Relaxed structures: CdTe/Cd0.1875Mg0.8125Se0.125Te0.875 on Hg0.5Mg0.5Te(110)

Each layer is strained to the substrate's lattice, and an alloy is one quasirandom cell.

Bulk CdTe, strained in its (110) plane (CdTe), relaxed in r2SCAN+rVV10:
{"group": "Imm2", "cell": {"a": 4.593, "b": 4.639, "c": 6.495}, "sites": [["Cd", "2a", 0, 0, 0.001], ["Te", "2b", 0, 0.5, 0.249]]}

Bulk Cd0.1875Mg0.8125Se0.125Te0.875, strained in its (110) plane (3 Cd, 13 Mg, 2 Se and 14 Te atoms), relaxed in r2SCAN+rVV10:
32
Lattice="9.1853 0 0 0 12.99 0 0 0 8.94" pbc="T T T"
Mg 4.591 0.016 1.105
Cd 0.03 0.09 1.061
Te 2.309 4.819 1.076
Te 6.875 4.812 1.081
Mg 4.593 6.448 1.103
Cd 9.183 6.453 1.111
Te 2.314 11.387 1.099
Te 6.893 11.398 1.11
Te 0.034 1.697 3.411
Te 4.559 1.68 3.353
Mg 6.888 3.23 3.367
Te 0.006 8.144 3.372
Te 4.573 8.081 3.385
Mg 2.296 9.75 3.363
Mg 6.873 9.732 3.38
Mg 2.297 3.36 3.464
Mg 4.593 0.009 5.578
Se 2.312 4.828 5.612
Te 6.876 4.831 5.63
Mg 4.474 6.334 5.603
Cd 0.077 6.383 5.589
Te 2.277 11.43 5.593
Te 6.919 11.44 5.596
Mg 0.015 0.105 5.724
Mg 2.176 3.233 7.69
Se 0.032 1.69 7.788
Te 4.559 1.679 7.803
Mg 7.004 3.087 7.814
Te 4.584 8.092 7.789
Te 0.01 8.155 7.797
Mg 2.315 9.733 7.797
Mg 6.872 9.732 7.796

A superlattice of the two layers (38 Cd, 26 Mg, 4 Se and 60 Te atoms), relaxed in r2SCAN:
128
Lattice="9.1853 0 0 0 12.99 0 0 0 36.4359" pbc="T T T"
Cd 0.009 0.074 1.035
Te 2.279 4.798 1.045
Cd 4.589 0.031 1.118
Te 6.906 4.801 1.098
Cd 4.589 6.439 1.114
Te 2.286 11.38 1.107
Te 6.903 11.381 1.073
Cd 0.003 6.465 1.17
Te -0.001 1.613 3.408
Cd 2.298 3.256 3.415
Te 4.596 8.103 3.41
Cd 2.296 9.757 3.431
Cd 6.891 9.768 3.413
Te 4.594 1.612 3.46
Cd 6.888 3.259 3.454
Te 9.183 8.114 3.458
Cd 0.001 0.001 5.74
Te 2.298 4.86 5.746
Cd 4.592 0.002 5.775
Te 6.888 4.866 5.773
Cd 0.001 6.502 5.776
Cd 4.592 6.51 5.752
Te 2.298 11.35 5.764
Te 6.888 11.351 5.756
Te 0.002 1.608 8.071
Te 4.592 1.613 8.095
Cd 6.89 3.249 8.091
Cd 2.296 3.255 8.079
Te 0.001 8.108 8.097
Te 4.593 8.106 8.086
Cd 2.297 9.746 8.092
Cd 6.889 9.747 8.088
Cd 0.001 0.009 10.407
Cd 4.593 0.005 10.419
Te 2.297 4.854 10.414
Te 6.89 4.857 10.414
Cd 0.002 6.495 10.416
Cd 4.592 6.498 10.414
Te 2.296 11.356 10.414
Te 6.89 11.355 10.415
Te 0.002 1.61 12.74
Te 4.592 1.613 12.742
Cd 6.89 3.25 12.739
Te 0.001 8.106 12.735
Te 4.593 8.104 12.741
Cd 2.297 9.746 12.738
Cd 6.89 9.747 12.743
Cd 2.297 3.255 12.75
Cd 0.002 0.004 15.072
Cd 4.593 0.007 15.065
Te 2.299 4.854 15.086
Te 6.889 4.861 15.06
Cd 0.003 6.499 15.06
Cd 4.593 6.505 15.074
Te 2.299 11.355 15.062
Te 6.889 11.355 15.07
Te 0 1.621 17.4
Te 4.595 1.59 17.406
Cd 2.31 3.255 17.427
Cd 6.877 3.258 17.387
Te 4.597 8.097 17.413
Te 9.183 8.13 17.364
Cd 2.307 9.756 17.393
Cd 6.88 9.77 17.414
Cd 0.012 0.018 19.74
Mg 4.592 0.015 19.698
Te 6.854 4.891 19.699
Cd 0.004 6.49 19.663
Mg 4.589 6.516 19.699
Te 2.332 11.377 19.714
Te 6.862 11.379 19.748
Te 2.332 4.884 19.756
Te 4.563 1.678 21.936
Mg 6.885 3.227 21.934
Te 0.015 8.155 21.949
Te 0.029 1.703 22.036
Te 4.574 8.09 22.003
Mg 2.309 9.74 21.964
Mg 6.873 9.712 21.991
Mg 2.301 3.339 22.086
Mg 4.594 0.006 24.168
Se 2.311 4.821 24.221
Te 6.864 4.836 24.196
Mg 4.46 6.334 24.201
Cd 0.074 6.382 24.164
Te 2.275 11.435 24.187
Te 6.914 11.435 24.193
Mg 0.004 0.099 24.324
Mg 2.183 3.224 26.295
Se 0.029 1.701 26.374
Te 4.573 1.692 26.379
Mg 7.012 3.116 26.391
Te 4.58 8.096 26.374
Te 0.013 8.16 26.375
Mg 2.317 9.735 26.389
Mg 6.87 9.72 26.383
Mg 4.586 0.039 28.619
Cd 0.021 0.086 28.576
Te 2.315 4.82 28.606
Te 6.87 4.826 28.602
Cd 0.004 6.458 28.632
Mg 4.587 6.458 28.621
Te 2.32 11.396 28.622
Te 6.877 11.401 28.623
Te 0.025 1.698 30.921
Te 4.564 1.674 30.879
Mg 6.884 3.231 30.875
Te 4.577 8.088 30.896
Te 0.012 8.16 30.89
Mg 6.876 9.734 30.885
Mg 2.307 9.752 30.88
Mg 2.299 3.337 30.975
Mg 4.594 0 33.105
Se 2.308 4.825 33.106
Te 6.865 4.843 33.134
Mg 4.459 6.336 33.104
Cd 0.074 6.389 33.102
Te 2.274 11.431 33.113
Te 6.914 11.432 33.106
Mg 0.003 0.096 33.22
Mg 2.17 3.22 35.171
Se 0.032 1.694 35.266
Te 4.573 1.723 35.285
Mg 7.027 3.107 35.315
Te 0.016 8.144 35.332
Te 4.576 8.109 35.26
Mg 2.308 9.726 35.311
Mg 6.878 9.698 35.283
